Relaxed structures: I4/mmm Ba4Sb2O(001) on I-42d CdGeAs2(100)

5 cells of Ba4Sb2O(001) on 2 of CdGeAs2(100), with [120] along [001]; the film is strained by +1.5% and −4.1% in the plane and +1.0% along its normal. The learned potential PET-MAD placed the film on the substrate, for up to three pairs of terminations. DFT then relaxed up to 6 Å on each side of the interface, with the rest of the substrate held and the rest of the film rigid, and the same atoms of each slab alone.

The interface (64 As, 60 Ba, 32 Cd, 32 Ge, 15 O and 30 Sb atoms), relaxed in r2SCAN+rVV10:
233
Lattice="0 11.2657 0 -11.92 0 0 0 0 64" pbc="T T F"
Ge -9.542 1.925 6.913
Ge -3.582 1.925 6.913
Cd -8.89 8.522 8.259
Cd -2.93 8.522 8.259
As -6.963 6.931 8.482
As -1.003 6.931 8.482
As -9.697 3.547 8.638
As -3.737 3.547 8.638
As -7.97 1.732 8.796
As -2.01 1.732 8.796
As -10.715 10.197 8.804
As -4.755 10.197 8.804
Cd -11.816 2.871 10.143
Cd -5.856 2.871 10.143
Cd -8.752 5.803 10.098
Cd -2.792 5.803 10.098
Ge -6.031 8.477 10.117
Ge -0.071 8.477 10.117
Ge -9.02 0.016 10.245
Ge -3.06 0.016 10.245
As -7.477 9.884 11.516
As -1.517 9.884 11.516
As -10.596 7.047 11.604
As -4.636 7.047 11.604
As -10.305 1.415 11.737
As -4.345 1.415 11.737
As -7.441 4.24 11.795
As -1.481 4.24 11.795
Cd -5.96 0 13.145
Cd 0 0 13.145
Ge -8.94 2.816 13.145
Ge -2.98 2.816 13.145
Ge -5.96 5.633 13.145
Ge 0 5.633 13.145
Cd -8.94 8.449 13.145
Cd -2.98 8.449 13.145
As -10.43 4.225 14.464
As -4.47 4.225 14.464
As -7.621 1.408 14.635
As -1.661 1.408 14.635
As -7.279 7.041 14.635
As -1.319 7.041 14.635
As -10.43 9.857 14.806
As -4.47 9.857 14.806
Ge -8.94 0 16.125
Ge -2.98 0 16.125
Cd -5.96 2.816 16.125
Cd 0 2.816 16.125
Cd -8.94 5.633 16.125
Cd -2.98 5.633 16.125
Ge -5.96 8.449 16.125
Ge 0 8.449 16.125
As -7.45 9.857 17.444
As -1.49 9.857 17.444
As -10.259 1.408 17.615
As -4.299 1.408 17.615
As -10.601 7.041 17.615
As -4.641 7.041 17.615
As -7.45 4.225 17.786
As -1.49 4.225 17.786
Cd -5.96 0 19.105
Cd 0 0 19.105
Ge -8.94 2.816 19.105
Ge -2.98 2.816 19.105
Ge -5.96 5.633 19.105
Ge 0 5.633 19.105
Cd -8.94 8.449 19.105
Cd -2.98 8.449 19.105
As -10.43 4.225 20.424
As -4.47 4.225 20.424
As -7.621 1.408 20.595
As -1.661 1.408 20.595
As -7.279 7.041 20.595
As -1.319 7.041 20.595
As -10.43 9.857 20.766
As -4.47 9.857 20.766
Ge -8.94 0 22.085
Ge -2.98 0 22.085
Cd -5.96 2.816 22.085
Cd 0 2.816 22.085
Cd -8.94 5.633 22.085
Cd -2.98 5.633 22.085
Ge -5.96 8.449 22.085
Ge 0 8.449 22.085
As -7.45 9.857 23.404
As -1.49 9.857 23.404
As -10.259 1.408 23.575
As -4.299 1.408 23.575
As -10.601 7.041 23.575
As -4.641 7.041 23.575
As -7.45 4.225 23.746
As -1.49 4.225 23.746
Cd -5.96 0 25.065
Cd 0 0 25.065
Ge -8.94 2.816 25.065
Ge -2.98 2.816 25.065
Ge -5.96 5.633 25.065
Ge 0 5.633 25.065
Cd -8.94 8.449 25.065
Cd -2.98 8.449 25.065
As -4.551 4.159 26.427
As -10.345 4.341 26.422
As -7.596 1.412 26.531
As -1.643 1.416 26.498
As -1.318 7.05 26.545
As -7.327 6.955 26.628
As -4.528 9.802 26.615
As -10.435 9.84 26.699
Ge -3.111 0.048 27.858
Cd -11.852 2.856 27.942
Cd -2.864 5.484 27.972
Ge -5.892 8.351 28.017
Ge -8.95 11.259 27.993
Ge -0.062 8.542 28.057
Cd -6.184 2.833 28.218
Cd -9.155 5.931 28.354
As -7.609 9.588 29.319
As -1.669 9.966 29.262
As -4.257 1.466 29.36
As -9.883 1.661 29.444
As -4.271 7.315 29.575
As -1.587 3.804 29.77
As -11.032 7.306 29.985
As -7.258 4.513 30.142
Cd -0.212 0.658 30.297
Ge -4.829 5.048 30.358
Ge -1.317 6.053 30.485
Cd -5.423 10.736 30.473
Ba -10.543 4.224 31.483
Ba -6.836 7.45 31.723
Ba -8.681 0.114 32.019
Ba -3.458 2.494 32.16
Ba -1.301 9.096 32.284
Sb -7.214 3.595 32.747
Sb -2.308 5.85 33.003
Sb -0.154 1.279 33.103
Sb -9.788 8.139 33.228
Sb -4.919 10.264 33.158
Ba -4.902 4.755 35.477
Ba -2.539 0.206 35.605
Ba -6.093 1.337 35.605
Ba -9.677 2.465 35.556
Ba -8.492 5.847 35.597
Ba -0.089 6.947 35.636
Ba -3.73 8.083 35.641
Ba -7.309 9.213 35.629
Ba -1.286 3.584 35.653
Ba -10.873 10.339 35.673
O -3.721 2.51 35.902
O -1.36 9.207 35.939
O -8.467 0.252 35.97
O -6.106 6.935 36.042
O -10.836 4.677 36.079
Sb -0.136 1.337 38.074
Sb -7.288 3.591 38.074
Sb -2.52 5.844 38.074
Sb -9.672 8.097 38.074
Sb -4.904 10.35 38.074
Ba -8.483 0.211 38.685
Ba -3.715 2.465 38.685
Ba -10.867 4.718 38.685
Ba -6.099 6.971 38.685
Ba -1.331 9.224 38.685
Ba -0.141 1.339 41.589
Ba -7.293 3.592 41.589
Ba -2.525 5.845 41.589
Ba -9.677 8.099 41.589
Ba -4.909 10.352 41.589
Sb -8.482 0.212 42.201
Sb -3.714 2.466 42.201
Sb -10.866 4.719 42.201
Sb -6.098 6.972 42.201
Sb -1.33 9.225 42.201
Ba -2.522 0.21 44.741
Ba -6.098 1.339 44.738
O -0.139 1.339 44.737
Ba -9.674 2.464 44.741
O -7.291 3.592 44.737
Ba -1.33 3.592 44.738
Ba -4.906 4.717 44.741
Ba -8.482 5.845 44.738
O -2.523 5.845 44.737
Ba -0.138 6.97 44.741
O -9.675 8.098 44.737
Ba -3.714 8.098 44.738
Ba -7.29 9.223 44.741
Ba -10.866 10.352 44.738
O -4.907 10.352 44.737
Sb -8.48 0.211 47.28
Sb -3.712 2.464 47.28
Sb -10.864 4.717 47.28
Sb -6.096 6.97 47.28
Sb -1.328 9.223 47.28
Ba -0.139 1.338 47.89
Ba -7.292 3.591 47.89
Ba -2.523 5.844 47.89
Ba -9.675 8.098 47.89
Ba -4.907 10.351 47.89
Ba -8.485 0.213 50.794
Ba -3.717 2.466 50.794
Ba -10.869 4.719 50.794
Ba -6.101 6.972 50.794
Ba -1.333 9.225 50.794
Sb -0.138 1.339 51.407
Sb -7.29 3.592 51.407
Sb -2.522 5.845 51.407
Sb -9.674 8.098 51.407
Sb -4.906 10.352 51.407
Ba -2.52 0.212 54.038
Ba -9.672 2.465 54.038
Ba -4.904 4.718 54.038
Ba -0.136 6.972 54.038
Ba -7.288 9.225 54.038
Ba -6.092 1.338 54.094
Ba -1.324 3.591 54.094
Ba -8.476 5.844 54.094
Ba -3.708 8.097 54.094
Ba -10.86 10.35 54.094
O -8.479 0.211 54.446
O -3.711 2.464 54.446
O -10.863 4.718 54.446
O -6.095 6.971 54.446
O -1.327 9.224 54.446
Sb -0.133 1.336 56.512
Sb -7.285 3.589 56.512
Sb -2.517 5.842 56.512
Sb -9.669 8.095 56.512
Sb -4.901 10.348 56.512
Ba -8.481 0.211 57.09
Ba -3.713 2.465 57.09
Ba -10.865 4.718 57.09
Ba -6.097 6.971 57.09
Ba -1.329 9.224 57.09

The strained slab of I4/mmm Ba4Sb2O(001) alone (60 Ba, 15 O and 30 Sb atoms), relaxed in r2SCAN+rVV10:
105
Lattice="0 11.2657 0 -11.92 0 0 0 0 38.4" pbc="T T F"
Ba -8.463 0.196 6.862
Ba -3.695 2.449 6.862
Ba -10.847 4.702 6.862
Ba -6.081 6.957 6.862
Ba -1.313 9.21 6.862
Sb -0.119 1.323 7.408
Sb -7.271 3.576 7.408
Sb -2.503 5.829 7.408
Sb -9.654 8.082 7.408
Sb -4.887 10.335 7.408
O -8.463 0.197 9.488
O -3.695 2.45 9.488
O -10.847 4.703 9.488
O -6.08 6.957 9.488
O -1.312 9.21 9.487
Ba -6.079 1.323 9.831
Ba -1.311 3.576 9.832
Ba -8.463 5.829 9.832
Ba -3.696 8.082 9.832
Ba -10.848 10.335 9.831
Ba -2.503 0.197 9.891
Ba -9.656 2.45 9.892
Ba -4.887 4.703 9.89
Ba -0.12 6.956 9.889
Ba -7.272 9.21 9.892
Sb -0.119 1.324 12.538
Sb -7.271 3.577 12.538
Sb -2.503 5.83 12.538
Sb -9.655 8.083 12.538
Sb -4.887 10.336 12.538
Ba -8.466 0.198 13.148
Ba -3.698 2.451 13.148
Ba -10.85 4.704 13.148
Ba -6.082 6.957 13.148
Ba -1.314 9.21 13.148
Ba -0.123 1.325 16.052
Ba -7.275 3.579 16.052
Ba -2.507 5.832 16.052
Ba -9.659 8.085 16.052
Ba -4.891 10.338 16.052
Sb -8.464 0.199 16.665
Sb -3.696 2.452 16.665
Sb -10.848 4.705 16.665
Sb -6.08 6.958 16.665
Sb -1.312 9.211 16.665
Ba -2.505 0.197 19.205
Ba -6.081 1.325 19.202
O -0.121 1.325 19.2
Ba -9.657 2.45 19.205
O -7.273 3.578 19.2
Ba -1.313 3.579 19.202
Ba -4.889 4.703 19.205
Ba -8.465 5.832 19.202
O -2.505 5.831 19.2
Ba -0.121 6.956 19.205
O -9.657 8.085 19.2
Ba -3.697 8.085 19.202
Ba -7.273 9.209 19.205
Ba -10.849 10.338 19.202
O -4.889 10.338 19.2
Sb -8.463 0.197 21.743
Sb -3.695 2.45 21.743
Sb -10.847 4.703 21.743
Sb -6.079 6.956 21.743
Sb -1.311 9.21 21.743
Ba -0.122 1.324 22.354
Ba -7.274 3.577 22.354
Ba -2.506 5.831 22.354
Ba -9.658 8.084 22.354
Ba -4.89 10.337 22.354
Ba -8.467 0.199 25.258
Ba -3.699 2.452 25.258
Ba -10.851 4.705 25.258
Ba -6.083 6.958 25.258
Ba -1.315 9.211 25.258
Sb -0.12 1.325 25.87
Sb -7.272 3.578 25.87
Sb -2.504 5.832 25.87
Sb -9.656 8.085 25.87
Sb -4.888 10.338 25.87
Ba -2.503 0.198 28.502
Ba -9.655 2.451 28.502
Ba -4.887 4.705 28.502
Ba -0.119 6.958 28.502
Ba -7.271 9.211 28.502
Ba -6.075 1.324 28.557
Ba -1.307 3.577 28.557
Ba -8.459 5.83 28.557
Ba -3.691 8.083 28.557
Ba -10.843 10.336 28.557
O -8.462 0.198 28.91
O -3.694 2.451 28.91
O -10.846 4.704 28.91
O -6.078 6.957 28.91
O -1.31 9.21 28.91
Sb -0.116 1.322 30.976
Sb -7.268 3.575 30.976
Sb -2.5 5.828 30.976
Sb -9.652 8.081 30.976
Sb -4.884 10.334 30.976
Ba -8.464 0.198 31.553
Ba -3.696 2.451 31.553
Ba -10.848 4.704 31.553
Ba -6.08 6.957 31.553
Ba -1.312 9.21 31.553

The interface (64 As, 60 Ba, 32 Cd, 32 Ge, 15 O and 30 Sb atoms), relaxed in r2SCAN+rVV10:
233
Lattice="0 11.2657 0 -11.92 0 0 0 0 64" pbc="T T F"
As -7.054 0.452 7.04
As -1.094 0.452 7.04
As -11.176 10.051 7.247
As -5.216 10.051 7.247
Ge -8.968 11.015 8.594
Ge -3.008 11.015 8.594
Ge -6.465 8.421 8.697
Ge -0.505 8.421 8.697
Cd -6.384 2.296 8.775
Cd -0.424 2.296 8.775
Cd -8.351 6.512 8.883
Cd -2.391 6.512 8.883
As -10.137 1.492 9.912
As -4.177 1.492 9.912
As -10.712 7.091 9.918
As -4.752 7.091 9.918
As -7.474 4.28 10.132
As -1.514 4.28 10.132
As -7.612 9.88 10.258
As -1.652 9.88 10.258
Cd -11.797 0.12 11.503
Cd -5.838 0.12 11.503
Ge -8.937 2.848 11.517
Ge -2.977 2.848 11.517
Ge -11.874 5.62 11.492
Ge -5.914 5.62 11.492
Cd -9.107 8.306 11.626
Cd -3.147 8.306 11.626
As -10.43 4.225 12.849
As -4.47 4.225 12.849
As -7.621 1.408 13.02
As -1.661 1.408 13.02
As -7.279 7.041 13.02
As -1.319 7.041 13.02
As -10.43 9.857 13.19
As -4.47 9.857 13.19
Ge -8.94 0 14.509
Ge -2.98 0 14.509
Cd -5.96 2.816 14.509
Cd 0 2.816 14.509
Cd -8.94 5.633 14.509
Cd -2.98 5.633 14.509
Ge -5.96 8.449 14.509
Ge 0 8.449 14.509
As -7.45 9.857 15.829
As -1.49 9.857 15.829
As -10.259 1.408 15.999
As -4.299 1.408 15.999
As -10.601 7.041 15.999
As -4.641 7.041 15.999
As -7.45 4.225 16.17
As -1.49 4.225 16.17
Cd -5.96 0 17.489
Cd 0 0 17.489
Ge -8.94 2.816 17.489
Ge -2.98 2.816 17.489
Ge -5.96 5.633 17.489
Ge 0 5.633 17.489
Cd -8.94 8.449 17.489
Cd -2.98 8.449 17.489
As -10.43 4.225 18.809
As -4.47 4.225 18.809
As -7.621 1.408 18.98
As -1.661 1.408 18.98
As -7.279 7.041 18.98
As -1.319 7.041 18.98
As -10.43 9.857 19.15
As -4.47 9.857 19.15
Ge -8.94 0 20.47
Ge -2.98 0 20.47
Cd -5.96 2.816 20.47
Cd 0 2.816 20.47
Cd -8.94 5.633 20.47
Cd -2.98 5.633 20.47
Ge -5.96 8.449 20.47
Ge 0 8.449 20.47
As -7.45 9.857 21.789
As -1.49 9.857 21.789
As -10.259 1.408 21.96
As -4.299 1.408 21.96
As -10.601 7.041 21.96
As -4.641 7.041 21.96
As -7.45 4.225 22.13
As -1.49 4.225 22.13
Cd -5.96 0 23.45
Cd 0 0 23.45
Ge -8.94 2.816 23.45
Ge -2.98 2.816 23.45
Ge -5.96 5.633 23.45
Ge 0 5.633 23.45
Cd -8.94 8.449 23.45
Cd -2.98 8.449 23.45
As -10.43 4.225 24.769
As -4.47 4.225 24.769
As -7.621 1.408 24.94
As -1.661 1.408 24.94
As -7.279 7.041 24.94
As -1.319 7.041 24.94
As -10.43 9.857 25.11
As -4.47 9.857 25.11
Cd -11.72 2.612 26.419
Cd -5.696 2.591 26.441
Cd -9.017 5.701 26.405
Cd -3.128 5.761 26.418
Ge -5.949 8.477 26.445
Ge -0.029 8.527 26.391
Ge -8.955 11.2 26.426
Ge -2.97 11.239 26.444
As -7.404 4.083 27.723
As -1.472 4.207 27.675
As -7.335 9.971 27.814
As -1.255 10.141 27.761
As -10.702 7.098 27.893
As -10.274 1.134 28.07
As -4.826 7.014 28.087
As -4.223 1.201 28.192
Cd -2.673 8.294 28.834
Cd -8.489 7.9 28.902
Ge -8.517 2.43 29.115
Ge -2.495 2.677 29.218
Ge -11.909 5.428 29.215
Ge -6.194 5.297 29.424
Cd -6.571 0.441 29.852
As -10.179 3.991 30.206
Cd -11.908 1.979 30.301
As -3.971 4.363 30.429
As -1.134 7.6 30.845
As -7.426 6.894 31.079
Ba -10.52 9.553 31.324
Ba -3.03 0.563 31.726
Ba -4.381 7.376 31.734
Ba -7.721 3.051 32.213
Ba -0.529 4.961 32.405
Sb -6.352 10.836 32.647
Sb -11.357 1.419 33.025
Sb -4.138 3.924 33.041
Sb -9.102 6.31 33.034
Sb -1.645 8.755 33.197
Ba -8.866 0.527 35.321
Ba -7.615 8.534 35.442
Ba -1.723 2.767 35.49
Ba -6.497 5.163 35.486
Ba -11.187 7.387 35.53
Ba -4.113 9.646 35.473
Ba -5.319 1.69 35.567
O -7.671 2.838 35.638
Ba -10.068 3.922 35.588
Ba -2.88 6.247 35.647
O -0.511 5.073 35.664
Ba -0.487 10.72 35.688
O -5.275 7.374 35.923
O -2.914 0.575 35.995
O -9.976 9.598 36.004
Sb -11.235 1.715 37.999
Sb -4.083 3.968 37.999
Sb -8.851 6.221 37.999
Sb -1.699 8.474 37.999
Sb -6.467 10.727 37.999
Ba -2.888 0.589 38.61
Ba -7.656 2.842 38.61
Ba -0.504 5.095 38.61
Ba -5.272 7.348 38.61
Ba -10.04 9.601 38.61
Ba -11.231 1.716 41.514
Ba -4.079 3.969 41.514
Ba -8.847 6.223 41.514
Ba -1.695 8.476 41.514
Ba -6.463 10.729 41.514
Sb -2.89 0.59 42.126
Sb -7.658 2.843 42.126
Sb -0.506 5.096 42.126
Sb -5.274 7.349 42.126
Sb -10.042 9.602 42.126
Ba -8.85 0.588 44.667
O -11.233 1.716 44.662
Ba -5.273 1.716 44.664
Ba -1.697 2.841 44.667
Ba -10.041 3.969 44.664
O -4.081 3.969 44.662
Ba -6.465 5.094 44.667
O -8.849 6.222 44.662
Ba -2.889 6.222 44.664
Ba -11.233 7.347 44.667
Ba -7.657 8.476 44.664
O -1.697 8.475 44.662
Ba -4.081 9.6 44.667
O -6.465 10.729 44.662
Ba -0.505 10.729 44.664
Sb -2.891 0.588 47.205
Sb -7.659 2.841 47.205
Sb -0.507 5.094 47.205
Sb -5.275 7.347 47.205
Sb -10.043 9.6 47.205
Ba -11.232 1.715 47.816
Ba -4.08 3.968 47.816
Ba -8.848 6.221 47.816
Ba -1.696 8.475 47.816
Ba -6.464 10.728 47.816
Ba -2.887 0.59 50.72
Ba -7.655 2.843 50.72
Ba -0.503 5.096 50.72
Ba -5.271 7.349 50.72
Ba -10.039 9.602 50.72
Sb -11.234 1.716 51.332
Sb -4.082 3.969 51.332
Sb -8.85 6.222 51.332
Sb -1.698 8.475 51.332
Sb -6.466 10.729 51.332
Ba -8.851 0.589 53.964
Ba -5.279 1.715 54.019
Ba -1.699 2.842 53.964
Ba -10.047 3.968 54.019
Ba -6.467 5.095 53.964
Ba -2.895 6.221 54.019
Ba -11.235 7.349 53.964
Ba -7.663 8.474 54.019
Ba -4.083 9.602 53.964
Ba -0.511 10.727 54.019
O -2.892 0.588 54.371
O -7.66 2.841 54.371
O -0.508 5.095 54.371
O -5.276 7.348 54.371
O -10.044 9.601 54.371
Sb -11.238 1.713 56.438
Sb -4.086 3.966 56.438
Sb -8.854 6.219 56.438
Sb -1.702 8.472 56.438
Sb -6.47 10.725 56.438
Ba -2.89 0.588 57.015
Ba -7.658 2.842 57.015
Ba -0.506 5.095 57.015
Ba -5.274 7.348 57.015
Ba -10.042 9.601 57.015
